Relaxed structures from a DFT study of rutile TiO2 with 2 Ga for Ti and 1 O vacancy in 8 formula units; lowest arrangement found, (110) film clamped to the lattice of SnO2

They can include metastable forms, forms that only their symmetry keeps from distorting, and reference structures, such as a clean host or a free molecule. Many lattices were held, and may come from another functional. Learned potentials proposed many of the starting structures, and made any amorphous part.

A crystal, started in the rutile structure (2 Ga, 15 O and 6 Ti atoms), loosely relaxed in PBEsol while clamped as a (110) film:
23
Lattice="4.3904 4.5 0.0427 4.6871 -4.6906 -0.002 -4.5483 0.0831 -6.4443" pbc="T T T"
O -1.372 -1.38 -6.412
O 1.292 1.375 -6.389
O 0.598 3.805 -4.97
O -0.894 0.833 -4.932
Ti 2.168 2.181 -4.916
Ga 2.576 -2.383 -4.588
O 1.064 -1.093 -4.546
O 3.469 0.972 -4.516
Ti 4.558 -0.05 -3.388
Ti 0.224 -0.187 -3.334
O 1.188 1.501 -3.23
O 2.908 3.306 -3.214
O 1.609 -3.371 -3.109
O 3.373 -1.552 -3.051
Ti 2.048 2.509 -1.859
O 0.904 -1.011 -1.732
Ti 2.567 -2.544 -1.561
O 3.454 0.882 -1.612
O 5.382 -0.942 -1.549
O 3.828 -3.804 -1.273
Ti 4.261 0.128 -0.209
Ga 4.257 3.933 -0.183
O 7.423 -1.856 -0.003

A crystal, started in the rutile structure (2 Ga, 15 O and 6 Ti atoms), loosely relaxed in PBEsol while clamped as a (110) film:
23
Lattice="4.5192 4.3954 0.013 4.6871 -4.6906 -0.002 -4.6127 0.1354 -6.4294" pbc="T T T"
Ti 2.058 2.297 -4.987
O 0.967 -1.016 -4.936
O 3.681 0.706 -4.911
O 0.801 3.62 -4.923
Ga 2.468 -2.258 -4.616
O -0.941 0.945 -4.614
Ti 4.439 0.093 -3.349
O 1.408 1.378 -3.272
O 3.196 3.069 -3.311
Ti -0.162 0.27 -3.153
O 1.446 -3.183 -3.141
O 3.268 -1.441 -3.075
Ti 2.442 2.258 -1.904
O 3.656 0.806 -1.807
O 3.775 -3.84 -1.565
Ti 2.202 -2.174 -1.603
O 0.912 -0.903 -1.492
O 5.594 -1.215 -1.442
O 3.188 -1.446 -0.001
Ga 8.896 -0.57 -0.009
Ti 4.85 -0.443 0.003
O 5.936 1.207 -0.009
O 2.981 2.69 -0.013

A crystal, started in the rutile structure (2 Ga, 15 O and 6 Ti atoms), relaxed in PBEsol while clamped as a (110) film:
23
Lattice="4.4869 4.4063 -0.0214 4.6871 -4.6906 -0.002 -4.5966 0.13 -6.4122" pbc="T T T"
O 2.909 -1.782 -6.39
Ga 4.023 -0.271 -6.191
Ti 0.204 -0.188 -6.1
O 0.807 3.666 -5.211
Ti 2.064 2.404 -5.037
O -0.761 0.84 -4.839
O 0.995 -1.009 -4.714
O 3.598 0.778 -4.695
Ga 2.579 -2.417 -4.601
O 3.031 3.259 -3.358
O 1.277 1.532 -3.271
O 1.622 -3.338 -3.171
O 3.451 -1.588 -3.109
Ti 4.414 0.11 -3.079
Ti 0.073 0.085 -3.049
O 1.088 -1.027 -1.915
O 3.522 0.972 -1.852
Ti 2.208 2.519 -1.929
Ti 2.341 -2.286 -1.66
O 5.5 -1 -1.528
O 3.953 -3.968 -1.442
O 6.036 1.168 -0.064
O 3.288 -1.488 -0.046

A crystal, started in the rutile structure (2 Ga, 15 O and 6 Ti atoms), relaxed in r2SCAN+rVV10 while clamped as a (110) film:
23
Lattice="4.4928 4.4115 -0.0154 4.6714 -4.6719 -0.0004 -4.5936 0.1182 -6.3949" pbc="T T T"
O 2.931 -1.764 -6.373
Ga 4.044 -0.256 -6.182
Ti 0.187 -0.18 -6.105
O 0.812 3.686 -5.151
Ti 2.07 2.4 -5.009
O -0.779 0.838 -4.816
O 0.987 -1.011 -4.722
O 3.593 0.799 -4.694
Ga 2.559 -2.403 -4.598
O 1.287 1.517 -3.264
O 3.043 3.248 -3.32
O 1.605 -3.322 -3.164
O 3.429 -1.57 -3.113
Ti 4.418 0.11 -3.086
Ti 0.069 0.089 -3.045
O 1.068 -1.015 -1.881
Ti 2.225 2.492 -1.901
O 3.535 0.943 -1.82
Ti 2.335 -2.275 -1.656
O 5.497 -1.003 -1.516
O 3.932 -3.918 -1.437
O 6.017 1.194 -0.052
O 3.268 -1.471 -0.043

A crystal, started in the rutile structure (2 Ga, 15 O and 6 Ti atoms), relaxed in LDA while clamped as a (110) film:
23
Lattice="4.4352 4.3444 -0.0266 4.6484 -4.6485 0 -4.5526 0.1412 -6.3715" pbc="T T T"
O 2.854 -1.751 -6.347
Ga 3.976 -0.26 -6.155
Ti 0.2 -0.182 -6.06
O 0.783 3.63 -5.193
Ti 2.032 2.369 -4.988
O -0.759 0.843 -4.839
O 0.986 -0.998 -4.655
O 3.546 0.773 -4.665
Ga 2.55 -2.4 -4.573
O 2.994 3.224 -3.358
O 1.257 1.524 -3.258
O 1.614 -3.314 -3.154
O 3.426 -1.584 -3.095
Ti 4.369 0.1 -3.057
Ti 0.109 0.045 -3.035
O 1.09 -1.028 -1.902
Ti 2.187 2.499 -1.912
O 3.475 0.966 -1.837
Ti 2.364 -2.299 -1.633
O 5.434 -0.992 -1.532
O 3.895 -3.932 -1.434
O 5.983 1.13 -0.071
O 3.265 -1.489 -0.049
